Relaxed surfaces of CaPd4As2 (P42/mnm)

Miller indices refer to the conventional cell with roughly a = 8.0 Å, c = 3.9 Å. A slab's termination, or an adsorbate's site, needn't be the most stable one. Unless it was free, the lattice is the bulk crystal's, which may come from another functional.

A (211) slab (16 As, 8 Ca and 32 Pd atoms), relaxed in r2SCAN:
56
Lattice="8.7929 0 0 -3.474 10.5388 0 0 0 24.5952" pbc="T T F"
As 4.568 1.694 7.672
Pd 2.224 10.068 7.731
As 0.118 1.54 7.752
Pd 3.811 7.667 8.201
Pd 2.298 2.583 8.259
Ca 5.221 4.695 8.379
Ca -0.841 10.006 8.42
Pd -0.15 3.841 8.568
Pd 2.06 5.539 8.57
Pd -0.588 6.567 8.658
As 1.45 7.936 8.665
Pd 6.73 1.817 8.956
As 6.077 7.718 8.984
Pd 4.906 10.087 9.104
Pd 4.16 1.773 10.165
As 2.864 3.974 10.269
As 7.212 3.704 10.538
Pd 2.151 9.868 10.452
Pd 0.591 5.043 10.931
Pd 6.74 6.148 10.949
Ca 0.908 1.754 10.981
Ca 3.539 7.004 11.005
Pd 0.38 7.828 11
Pd -2.277 8.916 11.182
As -0.128 10.261 11.453
Pd 4.995 4.071 11.634
As 4.322 9.973 11.606
Pd 6.474 1.638 11.833
Pd 2.427 4.104 12.763
Pd 3.906 1.672 12.962
As 1.105 6.308 12.989
As 5.555 6.021 13.142
Pd -1.089 7.365 13.413
Ca -0.8 3.988 13.614
Pd 5.047 8.453 13.595
Ca 1.888 9.277 13.59
Pd -1.313 10.133 13.646
Pd 8.31 0.7 13.664
As 1.689 2.038 14.057
Pd 3.276 6.413 14.143
As 6.037 1.768 14.326
Pd 4.741 3.969 14.43
Pd 0.521 6.194 15.491
Pd 2.171 3.925 15.64
As -0.65 8.563 15.611
As 3.977 8.345 15.93
Pd -2.778 9.714 15.937
Pd 6.841 0.203 16.026
Pd 0.258 1.901 16.027
Ca 3.679 1.047 16.216
Ca 6.268 6.275 16.175
Pd 6.603 3.159 16.336
Pd 1.616 8.614 16.394
As -0.01 4.203 16.844
As 4.333 4.049 16.923
Pd 3.203 6.213 16.865

A (221) slab (20 As, 10 Ca and 40 Pd atoms), relaxed in r2SCAN with the first 21 atoms held:
70
Lattice="11.0966 0 0 5.5055 9.6345 0 0 0 26.1198" pbc="T T F"
Pd 9.267 3.76 11.305
Pd 7.862 6.181 11.305
As 6.798 3.945 11.806
Ca 11.097 6.44 12.046
As 15.395 8.934 12.286
Pd 14.331 6.698 12.787
Pd 12.926 9.119 12.787
Pd 4.654 0.039 13.186
Ca 1.419 0.824 13.18
Pd 9.281 1.608 13.174
As 10.97 3.487 13.18
Pd 2.342 4.021 13.186
Pd 6.001 7.26 13.174
As 8.47 7.795 13.18
Pd 6.514 2.162 13.573
Pd 5.109 4.583 13.573
As 4.045 2.348 14.074
Ca 8.344 4.842 14.314
As 12.642 7.336 14.554
Pd 11.578 5.101 15.055
Pd 10.173 7.522 15.055
As 4.05 2.35 7.582
Ca 16.589 9.627 7.739
Pd 3.175 0.204 8.445
Pd 1.752 2.656 8.445
As 8.377 1.337 8.517
As 5.317 6.61 8.517
Pd 5.836 1.003 8.7
Pd 10.091 3.142 8.713
Ca 6.844 3.972 8.688
Pd 3.766 4.57 8.7
Pd 7.735 7.202 8.713
Pd 11.94 5.287 9.195
Pd 10.514 7.743 9.195
As 9.495 5.51 9.327
Ca 13.782 7.998 9.679
As 1.475 0.856 10.083
Pd 10.101 1.049 10.503
Pd 5.922 8.25 10.503
Pd 7.416 1.628 10.915
Ca 4.14 2.402 10.906
As 13.723 5.098 10.891
Pd 5.092 5.631 10.915
As 11.235 9.386 10.891
Pd 12.009 3.156 10.986
Pd 8.699 8.861 10.986
Pd 6.544 0.004 15.388
Pd 10.821 2.347 15.375
Pd 3.25 5.68 15.388
Pd 7.407 8.231 15.375
As 8.221 1.892 15.469
As 5.721 6.199 15.469
Ca 15.355 8.911 15.476
Pd 3.861 0.599 15.864
Pd 2.436 3.055 15.864
As 1.51 0.876 16.558
Ca 5.594 3.246 16.746
As 9.938 5.767 17.006
Pd 8.911 3.531 17.134
Pd 7.487 5.985 17.134
Pd 8.07 0.594 17.632
Pd 11.666 4.09 17.619
Pd 4.52 6.712 17.632
Pd 9.339 8.099 17.619
As 5.572 0.244 17.716
As 2.977 4.717 17.716
Ca 12.574 7.297 17.688
Pd 10.668 1.402 17.904
Pd 6.51 8.567 17.904
As 15.333 8.898 18.815

A (201) slab (16 As, 8 Ca and 32 Pd atoms), relaxed in r2SCAN:
56
Lattice="7.8767 0 0 0 11.0966 0 0 0 25.6427" pbc="T T F"
Pd 6.59 0.501 7.825
As 6.166 2.906 7.847
Pd 7.37 8.781 7.895
As 1.843 8.314 8.037
Ca 7.745 5.653 8.062
Pd 0.603 2.364 8.501
Pd 1.287 10.756 8.6
Pd 4.56 4.498 8.978
Pd 5.259 7.336 9.006
As 5.56 9.803 9.138
Ca 3.926 1.359 9.3
As 2.159 4.037 9.315
Pd 2.556 6.492 9.619
Pd 3.257 9.203 9.834
Pd 6.534 3.17 10.377
Pd 7.283 0.441 10.486
As 6.119 5.647 10.573
Ca 7.866 8.32 10.763
As 1.804 10.92 10.96
Pd 1.448 2.345 11.124
Pd 0.667 5.035 11.185
Pd 5.269 10.024 11.622
Pd 4.524 7.282 11.722
As 5.694 1.451 12.054
Ca 3.918 4.105 12.055
As 2.142 6.714 12.228
Pd 3.356 0.85 12.584
Pd 2.641 9.176 12.626
Pd 6.579 5.921 13.016
Pd 7.295 3.151 13.059
As 6.08 8.383 13.414
As 1.756 2.55 13.589
Ca 7.856 10.993 13.587
Pd 0.586 7.815 13.921
Pd 1.331 5.073 14.02
Pd 5.386 1.655 14.519
Pd 4.605 10.062 14.457
As 5.742 4.177 14.683
Ca 3.928 6.777 14.88
As 2.18 9.45 15.07
Pd 3.345 3.56 15.157
Pd 2.596 0.831 15.266
Pd 7.195 5.894 15.808
Pd 6.494 8.605 16.024
Ca 7.864 2.642 16.343
As 6.098 11.06 16.328
As 1.622 5.294 16.505
Pd 1.321 7.761 16.637
Pd 0.621 10.599 16.665
Pd 5.225 4.342 17.042
Pd 4.542 1.637 17.142
As 5.781 6.783 17.605
Ca 3.807 9.444 17.581
Pd 3.432 6.317 17.747
As 2.228 1.095 17.795
Pd 2.652 3.5 17.818

A (100) slab (16 As, 8 Ca and 32 Pd atoms), relaxed in r2SCAN:
56
Lattice="7.8162 0 0 0 7.8767 0 0 0 30.7733" pbc="T T F"
Ca 1.954 3.76 7.856
Pd 0.043 6.695 8.404
Pd 3.865 6.695 8.404
Pd 5.862 0.548 9.023
Pd 1.954 0.66 8.977
As 3.947 2.083 9.169
As 7.777 2.083 9.169
As 5.862 5.886 9.497
As 1.954 6.034 9.682
Pd 3.918 4.457 10.13
Pd 7.806 4.457 10.13
Pd 1.954 2.603 10.874
Pd 5.862 2.591 10.854
Ca 3.914 7.85 11.411
Ca 7.81 7.85 11.411
Pd 5.862 5.311 11.998
Pd 1.954 5.239 12.073
Pd 3.923 3.291 12.79
Pd 7.801 3.291 12.79
As 1.954 1.747 13.242
As 5.862 1.754 13.233
As 3.919 5.688 13.612
As 7.805 5.688 13.612
Pd 1.954 7.23 14.04
Pd 5.862 7.243 14.034
Pd 0.005 1.315 14.775
Pd 3.903 1.315 14.775
Ca 1.954 3.943 15.375
Ca 5.862 3.934 15.398
Pd 3.913 6.561 15.998
Pd 7.811 6.561 15.998
Pd 1.954 0.634 16.74
Pd 5.862 0.647 16.734
As 0.011 2.188 17.161
As 3.897 2.188 17.161
As 1.954 6.123 17.54
As 5.862 6.13 17.531
Pd 0.015 4.586 17.984
Pd 3.893 4.586 17.984
Pd 5.862 2.638 18.7
Pd 1.954 2.566 18.775
Ca 0.006 0.027 19.363
Ca 3.902 0.027 19.363
Pd 1.954 5.286 19.92
Pd 5.862 5.274 19.899
Pd 0.01 3.42 20.643
Pd 3.898 3.42 20.643
As 5.862 1.843 21.092
As 1.954 1.991 21.277
As 0.039 5.794 21.604
As 3.869 5.794 21.604
Pd 5.862 7.216 21.796
Pd 1.954 7.328 21.75
Pd 3.951 1.182 22.37
Pd 7.773 1.182 22.37
Ca 5.862 4.117 22.917
